Relaxed structures from a DFT study of these cases:
- a Ga vacancy with added H near the interface of amorphous HfO2 on amorphous InGa3Zn2O8
- a Ga vacancy near the interface of amorphous HfO2 on amorphous InGa3Zn2O8

They can include metastable forms and reference structures, such as a clean host or a free molecule. Learned potentials proposed many of the starting structures, and made any amorphous part.

A periodic cell (Ga29Hf40In10O160Zn20, charge +1), relaxed in HSE06:
259
Lattice="11 0 0 0 11 0 0 0 25.96" pbc="T T T"
Ga 0.875 4.864 0.19
O 0.623 1.339 0.364
Ga 1.822 9.349 0.554
O 4.318 0.001 0.657
O 4.514 5.758 0.717
O 0.616 7.989 0.775
O 10.27 5.84 0.94
O 3.472 8.477 0.903
Zn 4.76 1.909 0.999
In 9.725 2.458 1.083
O 7.687 9.987 1.313
Zn 7.27 0.87 1.721
O 1.829 5.514 1.68
O 7.187 5.873 1.687
Zn 7.088 7.977 1.775
In 9.763 9.859 1.826
O 1.001 10.363 1.908
Ga 1.377 1.303 2.119
O 6.22 2.632 2.139
Zn 5.714 4.598 2.094
Ga 4.508 9.794 2.097
O 3.133 2.034 2.167
Ga 0.498 6.773 2.269
O 9.056 7.817 2.296
O 0.565 3.035 2.374
In 3.451 6.796 2.438
O 9.317 0.892 2.469
Ga 8.89 5.605 2.518
O 8.888 3.727 2.55
Zn 2.606 3.852 2.676
O 5.224 8.094 2.841
O 5.746 0.079 3.019
O 1.686 7.868 3.155
O 4.213 4.935 3.346
O 3.303 10.175 3.432
O 10.57 5.788 3.542
Zn 7.547 2.875 3.633
Zn 3.988 1.011 3.698
Ga 1.464 9.685 3.703
Ga 0.141 4.065 3.883
O 1.155 0.777 4.049
O 10.29 9.673 3.953
O 8.133 6.093 4.237
In 9.02 7.988 4.436
In 10.066 0.812 4.491
O 1.88 4.269 4.538
Ga 6.713 10.693 4.511
Ga 5.445 7.907 4.688
O 7.081 8.927 4.662
O 3.469 6.936 4.843
O 8.004 1.001 4.957
O 10.244 2.953 5.039
O 6.572 3.619 5.066
Ga 3.419 5.095 5.109
O 3.665 1.921 5.301
Ga 7.205 5.24 5.529
O 1.611 9.404 5.571
O 5.902 6.497 5.735
In 1.867 1.234 6.026
O 5.898 0.254 6.062
Zn 5.06 2.916 6.116
Ga 2.757 8.101 6.053
O 4.552 8.764 6.268
O 9.664 7.954 6.374
O 10.749 0.317 6.52
Zn 10.978 9.328 6.629
Ga 7.49 1.135 6.801
Ga 10.426 3.394 6.811
O 4.025 4.542 6.76
Ga 4.725 10.4 7.148
O 10.584 5.147 7.194
O 8.01 5.188 7.203
O 0.966 2.541 7.396
Zn 5.662 7.35 7.4
O 3.038 0.093 7.456
O 9.059 2.315 7.599
O 6.321 2.36 7.562
Ga 9.176 6.619 7.578
O 2.03 7.542 7.633
O 8.293 10.779 7.863
Ga 9.946 0.621 8.229
Zn 0.849 6.037 8.24
O 7.421 7.56 8.29
In 7.671 3.702 8.646
Ga 4.132 4.778 8.629
O 5.757 10.102 8.622
O 0.34 10.029 8.719
Ga 7.488 9.34 8.821
O 4.514 6.822 8.854
O 10.325 7.114 8.932
Ga 2.157 10.523 8.963
Zn 1.664 2.784 9.104
Zn 5.399 1.878 9.169
O 3.664 2.995 9.178
O 5.909 4.715 9.294
Ga 2.825 7.529 9.34
O 2.411 5.541 9.459
O 3.356 9.31 9.63
Ga 10.689 8.639 9.883
O 1.87 0.955 10.086
O 9.806 1.065 10.089
In 6.272 6.609 10.139
O 8.922 9.267 10.146
O 7.069 2.361 10.209
O 9.071 4.129 10.374
O 1.331 7.892 10.515
O 6.471 8.714 10.536
Ga 4.926 9.883 10.533
O 4.862 0.716 10.555
O 0.812 3.57 10.694
O 9.011 5.483 10.734
Ga 8.18 1.157 10.99
Zn 0.367 0.4 11.145
In 3.431 1.976 11.197
Ga 1.959 4.904 11.188
O 7.756 5.633 11.379
O 3.455 3.979 11.742
Ga 7.912 9.131 11.687
O 0.015 9.589 11.846
Zn 7.298 3.711 11.857
O 5.071 6.567 11.869
In 10.318 3.083 12.131
O 7.534 10.877 12.163
O 4.648 9.48 12.317
Ga 1.062 8.027 12.379
O 1.686 6.151 12.5
O 8.385 2.179 12.557
Ga 4.703 4.981 12.593
O 0.128 1.274 12.9
O 2.98 1.045 12.953
Zn 5.707 8.042 13.062
O 7.662 8.107 13.109
O 5.921 3.762 13.164
O 1.103 3.704 13.429
O 10.575 7.369 13.366
Zn 10.4 10.415 13.469
O 9.57 4.389 13.626
Zn 3.47 10.217 13.551
O 2.223 8.503 13.812
Hf 0.232 5.528 13.923
Hf 7.395 0.896 14.125
Hf 1.762 2.018 14.159
O 4.159 5.314 14.352
Zn 8.971 7.599 14.422
O 8.875 10.729 14.67
Hf 3.255 7.057 14.778
O 5.052 7.928 14.902
O 5.72 1.861 14.996
O 0.358 10.498 15.114
Hf 5.217 3.796 15.224
O 8.582 2.161 15.307
O 1.652 5.847 15.311
O 6.216 10.479 15.265
O 3.116 10.687 15.419
O 3.157 2.879 15.464
Hf 8.821 4.181 15.642
O 6.989 4.918 15.599
O 10.03 5.866 15.635
O 0.727 1.857 15.873
Hf 9.994 0.808 16.094
O 8.097 7.936 16.075
Hf 4.75 0.536 16.332
Hf 1.536 9.447 16.283
Hf 6.262 8.742 16.407
O 2.825 7.797 16.594
O 0.028 8.018 16.797
O 0.026 3.984 16.975
Hf 0.603 6.06 17.053
Hf 1.916 2.959 17.214
O 5.285 3.97 17.219
O 4.836 9.773 17.549
O 10.09 10.352 17.521
O 8.458 4.273 17.616
O 5.531 7.178 17.589
O 6.083 1.16 17.729
Hf 9.154 8.451 17.792
O 3.549 1.742 17.855
O 9.591 1.792 17.869
Hf 6.796 5.522 17.857
O 2.176 4.852 17.976
O 7.44 9.583 18.004
O 2.13 10.134 17.96
Hf 3.724 8.073 18.475
O 1.104 1.773 18.666
O 8.234 6.792 18.655
Hf 10.09 3.608 18.833
Hf 5.31 2.762 18.89
O 10.765 5.737 18.886
O 1.74 7.553 19.054
Hf 10.204 0.432 19.258
Hf 2.732 0.493 19.395
Hf 6.591 10.991 19.352
O 6.165 4.665 19.519
O 3.886 6.385 19.638
O 10.14 8.382 19.58
O 7.003 2.061 19.875
Hf 1.815 5.637 19.916
O 4.702 0.937 20.024
O 3.515 9.431 20.039
O 8.873 4.479 20.182
O 0.858 10.732 20.217
O 8.5 10.795 20.151
O 0.76 3.917 20.286
O 9.93 2.079 20.448
Hf 9.464 6.442 20.433
O 4.188 3.427 20.457
Hf 0.922 8.733 20.57
O 6.252 9.791 21.008
O 2.397 1.607 21.166
Hf 4.748 5.308 21.215
Hf 7.642 3.308 21.32
O 0.417 6.749 21.277
O 8.11 7.672 21.328
Hf 0.598 2.343 21.534
O 2.683 5.601 21.738
Hf 4.448 9.06 21.883
Hf 8.207 9.608 21.854
O 6.633 4.91 22.03
O 5.335 7.189 21.994
O 10.343 9.458 21.971
Hf 4.23 2.023 22.061
O 2.338 8.425 22.093
O 9.124 5.638 22.404
O 6.239 2.172 22.521
O 4.246 10.973 22.537
O 4.241 3.987 22.921
Hf 7.269 6.673 22.94
O 8.705 2.834 22.964
O 0.481 3.503 23.134
Hf 1.667 6.768 23.084
O 0.464 0.957 23.231
O 7.283 8.697 23.508
O 8.748 10.746 23.519
Hf 10.742 10.168 23.787
Hf 9.654 4.41 23.904
O 3.184 1.718 24.041
O 0.372 8.206 23.97
O 4.306 8.93 24.017
Hf 7.108 2.214 24.421
O 3.14 6.377 24.393
O 0.339 5.798 24.507
O 5.823 5.981 24.468
Hf 3.94 10.863 24.569
O 6.094 0.31 24.67
Hf 1.275 2.208 24.67
O 8.557 6.488 24.674
Hf 4.155 4.504 24.812
O 1.928 10.288 24.953
O 8.055 3.908 25.107
Hf 7.531 9.984 25.157
O 5.427 3.016 25.408
Hf 10.223 7.365 25.4
Hf 4.669 7.47 25.366
O 10.69 3.508 25.533
O 2.343 3.842 25.479
O 9.651 9.412 25.539
Zn 7.23 5.489 25.796
O 8.215 1.272 25.882
O 6.332 8.39 25.945

A periodic cell (Ga29Hf40In10O160Zn20, net moment 1 μB), relaxed in HSE06:
259
Lattice="11 0 0 0 11 0 0 0 25.96" pbc="T T T"
O 6.355 8.415 0.031
Ga 0.914 4.871 0.207
O 0.724 1.368 0.396
Ga 1.923 9.388 0.619
O 4.461 0.023 0.7
O 4.626 5.789 0.738
O 3.562 8.499 0.944
Zn 4.929 1.928 0.97
O 10.398 5.902 0.985
O 0.497 8.228 0.954
In 9.831 2.484 1.112
O 7.868 9.972 1.287
O 1.947 5.63 1.641
Zn 7.463 0.86 1.735
O 7.318 5.876 1.712
Zn 7.191 8.018 1.78
In 9.919 9.816 1.868
Zn 5.849 4.592 2.011
O 1.244 10.446 2.013
Ga 1.557 1.363 2.096
O 3.299 2.101 2.135
Ga 4.69 9.86 2.146
O 6.35 2.679 2.258
O 0.749 3.148 2.312
Ga 0.676 6.878 2.314
O 9.091 7.805 2.417
O 9.518 0.891 2.471
Zn 2.705 3.929 2.526
In 3.656 6.822 2.454
Ga 9.017 5.724 2.578
O 9.125 3.812 2.674
O 5.405 8.162 2.886
O 6.014 0.118 2.992
O 4.336 4.869 3.246
O 1.933 7.954 3.177
O 3.592 10.38 3.539
Zn 4.43 1.27 3.64
O 10.756 5.9 3.588
Zn 7.685 3.003 3.73
Ga 1.804 9.813 3.741
Ga 0.182 4.121 3.798
O 1.329 0.936 4.04
O 10.348 9.721 4.034
O 8.305 6.107 4.365
In 10.232 0.847 4.521
O 1.973 4.186 4.603
In 9.114 8.037 4.552
Ga 6.911 10.809 4.564
O 3.784 6.816 4.749
Ga 5.651 7.927 4.745
O 7.227 9.039 4.782
O 8.159 1.188 4.903
O 4.079 2.558 5.023
Ga 3.686 4.892 5.009
O 10.451 3.012 5.064
O 6.987 3.668 5.409
O 1.768 9.337 5.54
In 2.169 2.019 5.609
Ga 7.509 5.371 5.819
O 5.912 0.6 5.889
O 6.168 6.617 5.923
Ga 2.917 7.99 5.856
O 4.657 8.859 6.17
Zn 5.336 3.089 6.383
O 10.883 0.448 6.538
O 9.861 7.949 6.463
Zn 0.07 9.438 6.488
Ga 7.625 1.559 6.719
Ga 10.55 3.502 6.828
Ga 4.682 10.613 6.839
O 3.049 0.489 6.944
O 4.015 4.598 6.852
O 1.34 3.007 7.233
O 10.928 5.223 7.272
O 2.251 7.11 7.283
Zn 1.855 5.166 7.424
O 8.304 5.444 7.511
Zn 5.835 7.602 7.516
O 8.291 10.976 7.546
O 9.208 2.53 7.618
Ga 9.767 6.615 7.711
O 6.559 2.554 7.861
Ga 9.919 0.738 8.092
Ga 2.137 10.623 8.311
O 0.536 9.747 8.441
O 5.56 10.713 8.441
O 7.258 8.2 8.658
Ga 4.427 4.785 8.831
O 3.374 9.326 8.805
Ga 7.264 10.015 8.806
Zn 2.197 2.532 8.851
O 4.737 6.843 8.902
Ga 3.013 7.404 8.949
Zn 5.49 1.563 9.149
In 7.894 4.016 9.113
O 4.079 2.928 9.224
O 2.626 5.313 9.267
O 10.226 7.322 9.35
O 6.083 4.875 9.55
O 2.266 0.734 9.735
O 10.223 0.871 9.838
Ga 0.425 8.621 9.865
O 7.671 0.037 10.26
In 6.554 6.937 10.299
O 1.917 7.658 10.354
Ga 4.113 10.005 10.39
O 1.516 3.091 10.602
O 8.275 5.619 10.7
O 8.387 2.919 10.77
O 4.886 0.762 10.874
O 5.673 9.121 10.895
Zn 0.784 1.228 10.97
Ga 1.943 4.849 10.993
Ga 8.902 1.22 11.238
In 3.529 2.349 11.342
In 9.813 6.79 11.377
O 8.356 8.462 11.434
Ga 6.446 10.763 11.638
O 3.606 4.386 11.73
O 0.184 8.8 11.721
O 3.048 9.627 11.845
O 0.667 5.787 11.896
Zn 7.903 4.111 12.258
O 5.991 6.683 12.252
Ga 2.001 8.157 12.28
O 10.491 0.877 12.433
O 8.353 9.34 12.387
O 7.537 0.974 12.627
O 2.429 1.272 12.719
Ga 4.848 5.324 12.722
O 3.373 6.946 12.798
Zn 5.263 8.362 12.941
Zn 10.323 9.968 13.049
O 6.137 3.958 13.068
O 5.499 10.408 13.218
Zn 3.534 10.743 13.336
O 9.747 6.889 13.413
O 0.871 3.509 13.466
O 9.212 4.247 13.731
Hf 0.029 5.27 13.828
Hf 0.905 1.708 14.034
O 1.756 8.289 14.233
Hf 6.641 0.688 14.472
O 4.354 5.157 14.58
Zn 8.438 6.558 14.768
Hf 3.305 6.898 14.841
O 5.063 7.956 14.9
O 0.096 10.571 14.855
O 4.896 1.875 14.971
Hf 5.771 3.762 15.114
O 2.918 10.495 15.105
O 8.151 10.593 15.112
O 10.193 2.059 15.171
O 1.569 5.681 15.176
O 7.446 2.433 15.27
O 7.272 5.114 15.648
O 2.104 1.967 15.704
Hf 9.013 3.694 15.742
O 10.024 5.56 15.718
O 5.558 10.485 15.778
Hf 1.458 9.373 15.997
Hf 9.584 0.414 16.079
O 7.954 7.808 16.126
Hf 4.011 0.653 16.389
Hf 6.176 8.717 16.519
O 2.759 7.783 16.667
O 10.975 7.871 16.693
Hf 0.593 5.966 16.947
O 10.954 3.752 17.038
O 5.452 3.921 17.151
Hf 1.769 2.922 17.384
O 5.456 7.012 17.507
O 10.41 10.176 17.463
O 2.516 10.44 17.575
O 5.719 1.052 17.724
O 8.416 4.081 17.694
Hf 9.19 8.327 17.721
O 9.35 1.57 17.794
Hf 6.831 5.461 17.798
O 2.16 4.859 17.937
O 7.653 9.685 17.861
O 3.431 1.96 18.061
O 5.12 9.421 18.242
Hf 3.73 7.928 18.483
O 0.89 1.643 18.632
O 8.256 6.731 18.655
Hf 5.291 2.741 18.839
Hf 9.983 3.478 18.866
O 10.747 5.636 18.854
O 1.706 7.503 19.074
Hf 10.112 0.293 19.186
Hf 6.434 10.838 19.216
Hf 2.676 0.401 19.411
O 6.198 4.615 19.544
O 3.855 6.283 19.645
O 10.145 8.326 19.555
O 6.929 1.986 19.826
Hf 1.765 5.577 19.894
O 4.595 0.866 20.095
O 3.222 9.387 20.091
O 0.821 10.631 20.113
O 8.414 10.71 20.12
O 0.768 3.807 20.24
O 8.909 4.427 20.287
O 9.884 1.958 20.41
Hf 9.469 6.428 20.41
O 4.208 3.391 20.478
Hf 0.974 8.671 20.573
O 6.177 9.749 21.013
O 2.327 1.564 21.182
Hf 7.533 3.269 21.249
Hf 4.745 5.267 21.215
O 0.413 6.693 21.284
O 8.078 7.653 21.298
Hf 0.533 2.276 21.517
O 2.659 5.543 21.733
Hf 8.143 9.598 21.805
Hf 4.398 9.043 21.876
Hf 4.213 1.968 22.011
O 6.633 4.904 22.049
O 5.294 7.173 21.993
O 10.318 9.408 21.96
O 2.33 8.373 22.168
O 6.218 2.155 22.538
O 9.142 5.708 22.47
O 4.222 10.948 22.568
O 8.705 2.829 22.896
O 4.245 3.968 22.935
Hf 7.272 6.676 22.932
O 0.502 3.471 23.113
Hf 1.685 6.709 23.085
O 0.468 0.929 23.27
O 7.232 8.697 23.493
O 8.726 10.748 23.483
Hf 10.711 10.133 23.738
Hf 9.702 4.371 23.831
O 0.453 8.209 24.025
O 4.349 8.935 24.023
O 3.23 1.719 24.078
Hf 7.177 2.232 24.391
O 3.171 6.362 24.421
O 0.355 5.79 24.519
O 5.858 5.993 24.478
Hf 4.014 10.871 24.597
O 6.183 0.334 24.701
Hf 1.328 2.198 24.663
O 8.559 6.669 24.735
Hf 4.199 4.505 24.794
O 8.085 3.988 25.015
O 2.052 10.311 25.03
Hf 7.578 9.934 25.126
O 5.518 3.058 25.435
Hf 10.275 7.374 25.417
Hf 4.71 7.482 25.357
O 10.723 3.523 25.529
O 2.383 3.851 25.504
O 9.672 9.418 25.468
Zn 7.313 5.557 25.794
O 8.288 1.409 25.937

A periodic cell (Ga29Hf40In10O160Zn20, charge -1), relaxed in HSE06:
259
Lattice="11 0 0 0 11 0 0 0 25.96" pbc="T T T"
O 6.344 8.408 0.031
Ga 0.892 4.863 0.209
O 0.693 1.363 0.396
Ga 1.903 9.372 0.613
O 4.444 0.01 0.695
O 4.605 5.785 0.737
O 0.512 8.179 0.917
O 3.546 8.49 0.942
Zn 4.897 1.92 0.975
O 10.37 5.885 0.984
In 9.795 2.48 1.124
O 7.83 9.976 1.299
O 1.926 5.594 1.649
O 7.294 5.876 1.718
Zn 7.425 0.865 1.75
Zn 7.177 8.012 1.792
In 9.889 9.822 1.865
Zn 5.846 4.574 2.035
O 1.185 10.426 1.994
Ga 1.514 1.347 2.106
O 3.261 2.078 2.133
Ga 4.652 9.834 2.14
O 6.33 2.646 2.243
O 0.702 3.12 2.334
Ga 0.644 6.846 2.303
O 9.095 7.804 2.401
O 9.473 0.886 2.489
In 3.628 6.8 2.458
Zn 2.686 3.902 2.556
Ga 8.994 5.69 2.586
O 9.045 3.785 2.656
O 5.38 8.145 2.882
O 5.965 0.094 3.015
O 1.894 7.926 3.158
O 4.33 4.844 3.254
O 3.523 10.344 3.506
Zn 4.364 1.213 3.64
O 10.735 5.859 3.583
Ga 1.726 9.773 3.736
Zn 7.648 2.977 3.76
Ga 0.21 4.101 3.846
O 1.298 0.905 4.046
O 10.367 9.707 4.01
O 8.292 6.111 4.356
In 10.202 0.829 4.547
In 9.132 8.024 4.549
O 1.991 4.163 4.587
Ga 6.881 10.775 4.57
O 3.754 6.806 4.739
Ga 5.645 7.909 4.739
O 7.23 9.007 4.744
O 8.132 1.14 4.959
Ga 3.69 4.889 5.024
O 4.065 2.452 5.06
O 10.418 2.992 5.072
O 6.876 3.71 5.349
O 1.745 9.3 5.531
In 2.172 1.901 5.657
Ga 7.49 5.357 5.804
O 6.137 6.588 5.904
Ga 2.915 7.982 5.87
O 5.928 0.509 5.959
O 4.651 8.836 6.174
Zn 5.331 3.026 6.414
O 9.902 7.906 6.444
Zn 0.09 9.405 6.548
O 10.856 0.406 6.552
Ga 7.589 1.349 6.816
O 3.995 4.561 6.847
Ga 10.549 3.438 6.853
Ga 4.691 10.56 6.936
O 3.038 0.399 6.994
O 1.343 2.945 7.229
O 10.95 5.173 7.232
O 2.263 7.107 7.305
Zn 1.861 5.155 7.442
O 8.339 5.389 7.472
Zn 5.824 7.576 7.502
O 9.226 2.461 7.667
Ga 9.796 6.575 7.698
O 8.307 10.834 7.652
O 6.583 2.485 7.86
Ga 9.916 0.657 8.141
Ga 2.169 10.577 8.421
O 0.551 9.725 8.484
O 5.576 10.65 8.517
O 7.311 8.095 8.566
Zn 2.256 2.525 8.833
Ga 4.431 4.728 8.847
O 4.741 6.821 8.909
O 3.421 9.299 8.89
Ga 3.016 7.377 8.983
Ga 7.28 9.877 9.043
In 7.918 3.961 9.058
O 4.149 2.868 9.197
O 2.638 5.29 9.275
O 10.329 7.216 9.331
Zn 5.737 1.492 9.352
O 6.12 4.846 9.475
O 2.242 0.755 9.77
O 10.204 0.801 9.892
Ga 0.385 8.613 9.929
O 7.518 0.374 10.181
In 6.569 6.904 10.242
O 1.922 7.648 10.377
Ga 4.392 9.996 10.352
O 1.51 3.101 10.567
O 8.22 5.644 10.742
O 6.043 9.174 10.682
O 8.497 3.017 10.775
O 8.783 8.81 10.872
O 4.862 0.734 10.962
Zn 0.763 1.279 10.952
Ga 1.912 4.85 11.015
Ga 8.925 1.307 11.251
In 3.521 2.3 11.288
In 9.687 6.906 11.366
O 3.604 4.337 11.691
O 0.559 5.776 11.835
O 0.407 8.969 11.772
Ga 6.861 10.565 11.762
O 3.527 9.351 11.931
O 8.552 9.578 12.076
Zn 7.924 4.19 12.24
O 5.825 6.761 12.159
Ga 2.098 8.16 12.261
O 10.547 1.016 12.468
O 7.654 1.042 12.698
O 2.465 1.217 12.721
Ga 4.782 5.334 12.7
O 3.201 6.731 12.84
Zn 5.202 8.388 12.983
Zn 10.315 10.074 12.952
O 6.166 4.053 13.06
O 5.708 10.334 13.21
Zn 3.679 10.774 13.27
O 0.945 3.576 13.445
O 9.729 6.965 13.395
O 9.242 4.291 13.726
Hf 0.028 5.318 13.783
Hf 0.942 1.765 13.996
O 1.829 8.311 14.228
Hf 6.69 0.721 14.488
O 4.35 5.13 14.592
Zn 8.454 6.624 14.777
O 4.942 1.895 14.933
Hf 3.282 6.843 14.863
O 5.014 7.947 14.912
O 0.133 10.621 14.868
O 2.983 10.526 15.044
Hf 5.811 3.793 15.09
O 10.253 2.135 15.178
O 1.541 5.686 15.197
O 8.181 10.638 15.186
O 7.489 2.475 15.278
O 7.284 5.161 15.645
O 2.153 2.002 15.694
Hf 9.045 3.751 15.743
O 10.02 5.631 15.713
O 5.562 10.512 15.767
Hf 1.514 9.404 15.914
Hf 9.642 0.477 16.072
O 7.923 7.851 16.128
Hf 4.01 0.702 16.358
Hf 6.139 8.741 16.523
O 2.723 7.767 16.682
O 10.963 7.942 16.685
O 10.951 3.808 17.04
Hf 0.586 6.041 16.953
O 5.466 3.936 17.136
Hf 1.764 2.965 17.36
O 5.431 7.028 17.517
O 10.309 10.214 17.506
O 2.51 10.491 17.529
O 5.704 1.074 17.718
O 8.416 4.121 17.69
Hf 9.163 8.372 17.718
O 9.361 1.63 17.8
Hf 6.825 5.487 17.79
O 2.155 4.892 17.946
O 7.578 9.665 17.906
O 3.421 2.001 18.056
O 5.064 9.446 18.236
Hf 3.703 7.936 18.482
O 0.887 1.685 18.619
O 8.243 6.754 18.652
Hf 5.279 2.769 18.827
Hf 9.978 3.513 18.861
O 10.735 5.659 18.859
O 1.677 7.516 19.073
Hf 10.075 0.335 19.199
Hf 6.395 10.85 19.217
Hf 2.649 0.429 19.381
O 6.172 4.645 19.537
O 10.125 8.338 19.558
O 3.833 6.308 19.664
O 6.906 2.005 19.826
Hf 1.745 5.596 19.898
O 4.566 0.875 20.088
O 3.18 9.404 20.085
O 0.796 10.656 20.091
O 8.383 10.735 20.128
O 0.749 3.833 20.256
O 8.881 4.449 20.278
O 9.86 1.997 20.427
Hf 9.451 6.447 20.402
O 4.196 3.403 20.476
Hf 0.951 8.695 20.566
O 6.15 9.755 21.018
O 2.305 1.581 21.175
Hf 7.528 3.276 21.249
Hf 4.73 5.275 21.215
O 0.394 6.714 21.287
O 8.059 7.666 21.302
Hf 0.517 2.3 21.522
O 2.639 5.55 21.74
Hf 8.117 9.609 21.806
Hf 4.366 9.048 21.871
Hf 4.194 1.973 22.001
O 6.617 4.908 22.048
O 5.278 7.181 22
O 10.295 9.438 21.953
O 2.306 8.386 22.17
O 6.2 2.156 22.534
O 9.124 5.71 22.465
O 4.193 10.951 22.562
O 8.681 2.84 22.907
O 4.226 3.97 22.935
Hf 7.257 6.68 22.933
O 0.473 3.48 23.125
Hf 1.661 6.718 23.083
O 0.447 0.933 23.269
O 7.233 8.696 23.506
O 8.703 10.755 23.491
Hf 10.683 10.141 23.74
Hf 9.67 4.386 23.848
O 0.405 8.209 24.007
O 4.334 8.937 24.02
O 3.202 1.717 24.076
Hf 7.152 2.228 24.392
O 3.15 6.367 24.421
O 0.339 5.793 24.524
O 5.838 5.99 24.476
Hf 3.989 10.873 24.593
O 6.152 0.332 24.69
Hf 1.3 2.198 24.667
O 8.546 6.628 24.733
Hf 4.176 4.505 24.796
O 8.058 3.974 25.036
O 2.03 10.302 25.026
Hf 7.554 9.948 25.141
O 5.487 3.05 25.433
Hf 10.252 7.372 25.418
Hf 4.695 7.481 25.357
O 10.695 3.518 25.537
O 2.36 3.848 25.495
O 9.651 9.418 25.485
Zn 7.279 5.548 25.802
O 8.261 1.379 25.927
